Relaxed point defects in KSiBa4S4 (Pban)

Each is one defect in a periodic cell, named by the atoms that it adds and removes. Nearby atoms may have rearranged, and its site needn't be the most stable one. Unless it was free, the lattice is the bulk crystal's, which may come from another functional.

One S vacancy (Ba64K16S63Si16, net moment 1 μB), relaxed in r2SCAN:
159
Lattice="-12.8761 0 0 19.3141 12.7903 0 0 0 -31.8124" pbc="T T T"
Si -8.863 2.318 -30.904
Si 5.667 4.01 -30.896
Si 2.434 8.723 -30.919
Si 8.871 8.723 -30.898
Si 7.206 10.404 -30.89
Si 13.655 10.413 -30.915
Si -2.408 2.303 -30.819
Si -0.732 3.983 -30.813
K -5.667 1.152 -30.163
K 5.663 7.546 -30.157
K -0.765 7.569 -30.159
K 10.434 11.56 -30.162
K 16.842 11.572 -30.163
K 0.825 1.105 -30.149
K -3.986 5.194 -30.123
K 2.478 5.185 -30.147
Ba -9.365 1.708 -27.168
Ba 6.555 10.974 -27.16
S -6.286 1.527 -27.09
Ba -3.197 1.716 -27.123
Ba -0.154 4.848 -27.115
Ba 6.311 4.755 -27.103
S -3.345 4.9 -27.08
S 3.063 4.87 -27.097
S -0.14 7.929 -27.09
S 6.298 7.906 -27.091
Ba 3.077 8.082 -27.125
Ba 9.528 8.09 -27.12
Ba 13.01 11.111 -27.124
S 9.75 11.335 -27.117
S 16.248 11.316 -27.104
S -9.634 1.642 -24.021
S -3.154 1.643 -23.991
S -0.057 4.766 -23.99
S 6.382 4.782 -23.967
S 3.164 8.036 -23.978
S 9.601 8.041 -23.975
S 6.483 11.205 -24.019
S 12.92 11.185 -23.981
Ba -6.395 1.591 -23.899
Ba -3.273 4.841 -23.91
Ba 3.166 4.834 -23.925
Ba -0.051 7.996 -23.907
Ba 6.385 7.984 -23.907
Ba 9.697 11.233 -23.939
Ba 16.138 11.227 -23.931
Ba 0.04 1.594 -23.846
S 0.013 1.608 -20.75
Ba -9.637 1.617 -20.724
S -6.426 1.607 -20.732
Ba -3.215 1.616 -20.716
S -3.238 4.814 -20.728
Ba -0.02 4.814 -20.714
S 3.195 4.811 -20.735
Ba 6.417 4.808 -20.715
S -0.021 8.001 -20.73
Ba 3.198 8.012 -20.723
S 6.417 8.005 -20.732
Ba 9.637 8.015 -20.721
Ba 6.45 11.191 -20.725
S 9.666 11.215 -20.743
Ba 12.887 11.197 -20.723
S 16.111 11.212 -20.739
S -9.658 1.608 -17.533
Ba -6.438 1.608 -17.511
S -3.217 1.608 -17.528
Ba 0.001 1.608 -17.512
Ba -3.226 4.807 -17.512
S -0.007 4.804 -17.526
Ba 3.212 4.807 -17.514
S 6.431 4.806 -17.523
Ba -0.007 8.004 -17.511
S 3.212 8.003 -17.526
Ba 6.431 8.004 -17.512
S 9.65 8.004 -17.525
S 6.439 11.204 -17.534
Ba 9.658 11.201 -17.519
S 12.877 11.202 -17.528
Ba 16.095 11.2 -17.517
Ba -9.662 1.603 -14.312
S -6.444 1.607 -14.304
Ba -3.225 1.602 -14.31
S -0.006 1.607 -14.307
S -3.217 4.799 -14.302
Ba 0.002 4.805 -14.308
S 3.221 4.799 -14.304
Ba 6.439 4.805 -14.308
S 0.002 8.002 -14.303
Ba 3.221 7.998 -14.31
S 6.44 8.003 -14.304
Ba 9.659 7.998 -14.31
Ba 6.432 11.199 -14.312
S 9.651 11.195 -14.307
Ba 12.87 11.199 -14.311
S 16.09 11.195 -14.306
S -9.674 1.593 -11.098
Ba -6.454 1.608 -11.099
S -3.236 1.592 -11.094
Ba -0.016 1.608 -11.1
Ba -3.205 4.791 -11.099
S 0.015 4.806 -11.093
Ba 3.233 4.792 -11.099
S 6.453 4.807 -11.094
Ba 0.015 8.003 -11.098
S 3.235 7.988 -11.097
Ba 6.453 8.003 -11.099
S 9.673 7.988 -11.096
S 6.421 11.202 -11.098
Ba 9.641 11.187 -11.103
S 12.859 11.202 -11.097
Ba 16.079 11.187 -11.101
Ba -9.7 1.574 -7.896
S -6.485 1.626 -7.854
Ba -3.265 1.572 -7.891
S -0.048 1.626 -7.856
S -3.17 4.766 -7.856
Ba 0.047 4.818 -7.89
S 3.267 4.766 -7.854
Ba 6.481 4.818 -7.892
S 0.049 8.019 -7.854
Ba 3.264 7.97 -7.894
S 6.488 8.02 -7.856
Ba 9.704 7.971 -7.896
Ba 6.392 11.211 -7.895
S 9.608 11.161 -7.86
Ba 12.832 11.212 -7.894
S 16.047 11.163 -7.856
S -9.777 1.511 -4.726
S -3.334 1.518 -4.709
Ba -6.56 1.668 -4.694
Ba -0.12 1.664 -4.707
Ba -3.097 4.72 -4.717
Ba 3.344 4.715 -4.699
S 0.118 4.868 -4.705
S 6.562 4.873 -4.714
S 3.343 7.906 -4.727
S 9.779 7.905 -4.721
Ba 0.129 8.064 -4.691
Ba 6.563 8.065 -4.699
Ba 9.534 11.109 -4.708
Ba 15.969 11.11 -4.697
S 6.318 11.269 -4.722
S 12.754 11.268 -4.726
K -10.388 1.185 -1.677
K 7.194 5.171 -1.655
K 3.958 7.575 -1.675
K 10.394 7.589 -1.668
K 5.696 11.562 -1.664
K 12.135 11.573 -1.672
K -3.931 1.205 -1.645
K 0.733 5.155 -1.638
Si -7.208 2.328 -0.866
Si 4.012 4.016 -0.858
Si 0.774 8.725 -0.878
Si 7.212 8.724 -0.858
Si 8.86 10.419 -0.854
Si 15.306 10.414 -0.881
Si -0.761 2.311 -0.791
Si -2.4 4.012 -0.763
